Relaxed structures: Fm-3m NbN(100) on P63/mmc YCuO2(11-22)

8 cells of NbN(100) on 1 of YCuO2(11-22), with [011] along [1-100]; the film is strained by −2.1% and −4.6% in the plane and +1.5% along its normal. The learned potential PET-MAD placed the film on the substrate, for up to three pairs of terminations. DFT then relaxed up to 6 Å on each side of the interface, with the rest of the substrate held and the rest of the film rigid, and the same atoms of each slab alone.

The interface (22 Cu, 48 N, 48 Nb, 44 O and 22 Y atoms), relaxed in r2SCAN+rVV10:
184
Lattice="6.0948 0 0 0 11.8803 0 0 0 44.8" pbc="T T F"
O 0.979 6.693 6.585
Cu 1.133 8.359 7.167
O 1.173 10.129 7.558
Y 5.937 5.588 7.816
Y 3.039 11.124 7.896
O 4.909 0.304 8.2
O 3.962 6.238 8.17
Cu 3.879 7.962 8.609
Cu 4.952 2.003 8.746
O 5.035 3.776 9.101
O 4.029 9.686 9.127
Y 6.091 10.678 9.333
Y 3.103 4.872 9.563
O 1.004 5.669 9.723
O 2.049 11.663 9.746
Cu 1.038 7.432 10.232
Cu 2.096 1.5 10.297
O 2.066 3.236 10.787
O 1.016 9.149 10.81
Y 0.016 4.115 11.091
Y 3.045 10.121 11.145
O 5.08 11.089 11.422
O 4.107 5.165 11.457
Cu 5.071 0.938 11.95
Cu 4.087 6.889 11.989
O 5.079 2.67 12.493
O 4.063 8.61 12.493
Y 3.047 3.648 12.796
Y 0 9.588 12.796
O 1.016 4.626 13.1
O 2.032 10.566 13.1
Cu 2.032 0.417 13.636
Cu 1.016 6.357 13.636
O 2.032 2.148 14.173
O 1.016 8.089 14.173
Y 0 3.127 14.477
Y 3.047 9.067 14.477
O 4.063 4.105 14.78
O 5.079 10.045 14.78
Cu 4.063 5.836 15.317
Cu 5.079 11.776 15.317
O 5.079 1.627 15.854
O 4.063 7.568 15.854
Y 3.047 2.606 16.157
Y 0 8.546 16.157
O 1.016 3.584 16.46
O 2.032 9.524 16.46
Cu 1.016 5.315 16.997
Cu 2.032 11.255 16.997
O 2.032 1.106 17.534
O 1.016 7.046 17.534
Y 0 2.085 17.838
Y 3.047 8.025 17.838
O 4.063 3.063 18.141
O 5.079 9.003 18.141
Cu 4.063 4.794 18.678
Cu 5.079 10.734 18.678
O 5.079 0.585 19.215
O 4.063 6.525 19.215
Y 3.047 1.563 19.518
Y 0 7.503 19.518
O 1.056 2.626 19.751
O 2.024 8.493 19.801
Cu 1.968 10.215 20.332
Cu 1.041 4.33 20.357
O 1.979 0.043 20.893
O 1.001 6.029 20.958
Y 6.089 1.225 21.158
Y 3.04 7.029 21.169
O 5.08 7.973 21.476
O 3.966 1.956 21.596
Cu 5.149 9.742 21.889
Cu 3.97 3.703 22.038
O 5.126 11.517 22.293
O 4.071 5.457 22.493
Y 2.982 0.181 22.893
Y 6.038 6.488 22.98
O 1.162 1.585 23.085
O 1.954 7.476 23.159
Cu 1.118 3.294 23.734
Cu 1.746 9.156 23.832
Y 5.981 0.247 24.334
Cu 4.415 9.21 24.254
O 1.033 4.992 24.429
Y 3.007 5.953 24.356
O 1.543 10.848 24.489
O 4.687 7.412 24.566
O 4.187 10.992 24.675
N 5.907 3.274 26.498
N 2.888 3.395 26.451
N 5.942 0.381 26.645
N 2.867 0.45 26.601
N 2.901 9.196 26.581
N 5.951 9.329 26.608
N 2.877 6.268 26.658
N 5.953 6.297 26.695
Nb 1.26 4.764 26.787
Nb 4.488 7.772 26.801
Nb 1.467 10.747 26.758
Nb 4.31 10.779 26.78
Nb 1.4 1.925 26.914
Nb 4.349 1.928 26.856
Nb 1.337 7.831 26.936
Nb 4.48 4.75 26.954
Nb 5.926 0.312 28.815
Nb 2.902 6.304 28.847
Nb 2.906 9.251 28.828
Nb 5.901 9.3 28.832
Nb 2.899 0.341 28.852
Nb 5.959 3.308 28.87
Nb 2.88 3.369 28.859
Nb 5.922 6.333 28.904
N 1.368 1.814 29.076
N 4.421 1.827 29.065
N 1.349 4.841 29.084
N 4.429 4.824 29.109
N 1.361 7.799 29.108
N 1.377 10.735 29.098
N 4.409 7.796 29.152
N 4.389 10.748 29.164
N 2.885 3.314 31.107
N 5.936 3.332 31.136
N 2.887 0.361 31.195
N 5.935 0.364 31.179
N 2.885 6.292 31.174
N 5.936 6.294 31.228
N 2.882 9.277 31.186
N 5.941 9.262 31.193
Nb 1.359 1.851 31.489
Nb 4.412 1.853 31.483
Nb 1.375 4.795 31.493
Nb 4.399 4.798 31.49
Nb 1.373 7.785 31.493
Nb 4.402 7.79 31.485
Nb 1.361 10.757 31.486
Nb 4.415 10.752 31.476
Nb 2.888 0.358 33.603
Nb 5.935 0.358 33.603
N 1.364 1.843 33.603
N 4.412 1.843 33.603
Nb 2.888 3.328 33.603
Nb 5.935 3.328 33.603
N 1.364 4.813 33.603
N 4.412 4.813 33.603
Nb 2.888 6.298 33.603
Nb 5.935 6.298 33.603
N 1.364 7.783 33.603
N 4.412 7.783 33.603
Nb 2.888 9.268 33.603
Nb 5.935 9.268 33.603
N 1.364 10.753 33.603
N 4.412 10.753 33.603
N 2.889 0.356 35.788
N 5.936 0.356 35.788
N 2.889 3.326 35.788
N 5.936 3.326 35.788
N 2.889 6.296 35.788
N 5.936 6.296 35.788
N 2.889 9.266 35.788
N 5.936 9.266 35.788
Nb 1.364 1.841 36.024
Nb 4.412 1.841 36.024
Nb 1.364 4.811 36.024
Nb 4.412 4.811 36.024
Nb 1.364 7.781 36.024
Nb 4.412 7.781 36.024
Nb 1.364 10.752 36.024
Nb 4.412 10.752 36.024
Nb 2.894 0.351 37.96
Nb 5.942 0.351 37.96
Nb 2.894 3.321 37.96
Nb 5.942 3.321 37.96
Nb 2.894 6.291 37.96
Nb 5.942 6.291 37.96
Nb 2.894 9.261 37.96
Nb 5.942 9.261 37.96
N 1.371 1.837 38.271
N 4.418 1.837 38.271
N 1.371 4.807 38.271
N 4.418 4.807 38.271
N 1.371 7.777 38.271
N 4.418 7.777 38.271
N 1.371 10.747 38.271
N 4.418 10.747 38.271

The strained slab of Fm-3m NbN(100) alone (48 N and 48 Nb atoms), relaxed in r2SCAN+rVV10:
96
Lattice="6.0948 0 0 0 11.8803 0 0 0 25.6" pbc="T T F"
N 2.89 0.359 6.875
N 5.937 0.358 6.875
N 2.89 3.328 6.875
N 5.938 3.329 6.875
N 2.89 6.299 6.875
N 5.937 6.298 6.875
N 2.89 9.268 6.875
N 5.938 9.269 6.875
Nb 1.367 1.844 7.245
Nb 4.414 1.843 7.245
Nb 1.367 4.813 7.244
Nb 4.414 4.814 7.244
Nb 1.367 7.784 7.245
Nb 4.414 7.783 7.245
Nb 1.367 10.753 7.245
Nb 4.414 10.754 7.245
Nb 2.89 0.358 9.198
Nb 5.938 0.359 9.198
Nb 2.89 3.33 9.198
Nb 5.937 3.328 9.197
Nb 2.89 6.298 9.197
Nb 5.937 6.3 9.198
Nb 2.89 9.27 9.198
Nb 5.937 9.268 9.198
N 1.367 1.844 9.43
N 4.413 1.843 9.43
N 1.365 4.813 9.429
N 4.414 4.814 9.43
N 1.367 7.784 9.43
N 4.413 7.784 9.43
N 1.366 10.754 9.43
N 4.414 10.754 9.43
N 2.893 0.36 11.491
N 5.935 0.357 11.491
N 2.887 3.327 11.491
N 5.94 3.331 11.49
N 2.893 6.3 11.49
N 5.934 6.297 11.49
N 2.887 9.267 11.491
N 5.94 9.27 11.491
Nb 1.363 1.841 11.802
Nb 4.416 1.847 11.802
Nb 1.369 4.817 11.802
Nb 4.411 4.811 11.802
Nb 1.364 7.78 11.802
Nb 4.416 7.787 11.802
Nb 1.369 10.757 11.802
Nb 4.411 10.751 11.802
Nb 2.89 0.359 13.915
Nb 5.938 0.359 13.915
N 1.367 1.844 13.915
N 4.414 1.844 13.915
Nb 2.89 3.329 13.915
Nb 5.938 3.329 13.915
N 1.367 4.814 13.915
N 4.414 4.814 13.915
Nb 2.89 6.299 13.915
Nb 5.938 6.299 13.915
N 1.367 7.784 13.915
N 4.414 7.784 13.915
Nb 2.89 9.269 13.915
Nb 5.938 9.269 13.915
N 1.367 10.754 13.915
N 4.414 10.754 13.915
N 2.891 0.356 16.1
N 5.938 0.356 16.1
N 2.891 3.327 16.1
N 5.938 3.327 16.1
N 2.891 6.297 16.1
N 5.938 6.297 16.1
N 2.891 9.267 16.1
N 5.938 9.267 16.1
Nb 1.367 1.842 16.336
Nb 4.414 1.842 16.336
Nb 1.367 4.812 16.336
Nb 4.414 4.812 16.336
Nb 1.367 7.782 16.336
Nb 4.414 7.782 16.336
Nb 1.367 10.752 16.336
Nb 4.414 10.752 16.336
Nb 2.896 0.352 18.272
Nb 5.944 0.352 18.272
Nb 2.896 3.322 18.272
Nb 5.944 3.322 18.272
Nb 2.896 6.292 18.272
Nb 5.944 6.292 18.272
Nb 2.896 9.262 18.272
Nb 5.944 9.262 18.272
N 1.373 1.838 18.583
N 4.421 1.838 18.583
N 1.373 4.808 18.583
N 4.421 4.808 18.583
N 1.373 7.778 18.583
N 4.421 7.778 18.583
N 1.373 10.748 18.583
N 4.421 10.748 18.583
